Relaxed crystal structures

Ca2NiMoO6 (P4/mmm), relaxed in r2SCAN+U:
{"group": "P4/mmm", "cell": {"a": 3.857, "c": 7.91}, "sites": [["Ca", "2g", 0, 0, 0.1948], ["Ni", "1c", 0.5, 0.5, 0], ["Mo", "1d", 0.5, 0.5, 0.5], ["O", "2e", 0, 0.5, 0.5], ["O", "2f", 0, 0.5, 0], ["O", "2h", 0.5, 0.5, 0.2643]]}

Ca2NiMoO6 (P21/c), relaxed in r2SCAN+U:
{"group": "P2_1/n", "cell": {"a": 5.372, "b": 5.544, "c": 7.656, "beta": 90.34}, "sites": [["Ca", "4e", 0.987, 0.0546, 0.2523], ["Ni", "2b", 0.5, 0, 0], ["Mo", "2c", 0.5, 0, 0.5], ["O", "4e", 0.0896, 0.4732, 0.2412], ["O", "4e", 0.712, 0.3057, 0.0439], ["O", "4e", 0.1909, 0.2153, 0.9511]]}

Ca2NiMoO6 (R3), relaxed in r2SCAN+U:
{"group": "R3", "cell": {"a": 5.385, "c": 14.785}, "sites": [["Ca", "3a", 0, 0, 0.362], ["Ca", "3a", 0, 0, 0.6335], ["Mo", "3a", 0, 0, 0.1518], ["Ni", "3a", 0, 0, 0.8441], ["O", "9b", 0.2951, 0.0278, 0.2369], ["O", "9b", 0.6594, 0.933, 0.7534]]}

Ca2NiMoO6 (P-1), relaxed in r2SCAN+U:
{"group": "P-1", "cell": {"a": 6.38, "b": 6.249, "c": 6.452, "alpha": 91.95, "beta": 91.68, "gamma": 90.6}, "sites": [["Mo", "1a", 0, 0, 0], ["Mo", "1h", 0.5, 0.5, 0.5], ["Ni", "2i", 0.2798, 0.4562, 0.93], ["Ca", "2i", 0.9357, 0.249, 0.4343], ["Ca", "2i", 0.4389, 0.9339, 0.2354], ["O", "2i", 0.4285, 0.5415, 0.206], ["O", "2i", 0.2227, 0.4216, 0.5744], ["O", "2i", 0.5717, 0.21, 0.4427], ["O", "2i", 0.2745, 0.1387, 0.9659], ["O", "2i", 0.8803, 0.2684, 0.0764], ["O", "2i", 0.0817, 0.9584, 0.2816]]}

Ca2NiMoO6 (Cmc21), relaxed in r2SCAN+U:
{"group": "Cmc2_1", "cell": {"a": 8.778, "b": 12.982, "c": 5.444}, "sites": [["Ca", "8b", 0.2787, 0.1031, 0.75], ["Ni", "4a", 0, 0.0082, 0.2474], ["Mo", "4a", 0, 0.3194, 0.7966], ["O", "8b", 0.1464, -0.0012, -0.0021], ["O", "8b", 0.1655, 0.2558, 0.8964], ["O", "4a", 0, 0.3396, 0.4734], ["O", "4a", 0, 0.437, 0.9639]]}

Ca2NiMoO6 (C2/m), relaxed in r2SCAN+U:
{"group": "C2/m", "cell": {"a": 9.413, "b": 5.452, "c": 5.475, "beta": 125.34}, "sites": [["Ca", "4i", 0.2507, 0, 0.7343], ["Ni", "2a", 0, 0, 0], ["Mo", "2d", 0, 0.5, 0.5], ["O", "4i", 0.261, 0, 0.1656], ["O", "8j", 0.0522, 0.2557, 0.3122]]}

Ca2NiMoO6 (R3), relaxed in r2SCAN+U:
{"group": "R3", "cell": {"a": 5.526, "c": 14.127}, "sites": [["Ca", "3a", 0, 0, 0.64], ["Ca", "3a", 0, 0, 0.8644], ["Mo", "3a", 0, 0, 0.1423], ["Ni", "3a", 0, 0, 0.342], ["O", "9b", 0.2556, -0.0155, 0.2408], ["O", "9b", 0.6357, 0.9612, 0.7486]]}

Ca2NiMoO6 (P21/c), relaxed in r2SCAN:
{"group": "P2_1/n", "cell": {"a": 5.362, "b": 5.526, "c": 7.639, "beta": 90.33}, "sites": [["Ca", "4e", 0.9875, 0.0538, 0.2522], ["Ni", "2b", 0.5, 0, 0], ["Mo", "2c", 0.5, 0, 0.5], ["O", "4e", 0.0875, 0.4749, 0.2424], ["O", "4e", 0.7113, 0.3041, 0.043], ["O", "4e", 0.1928, 0.2145, 0.9525]]}
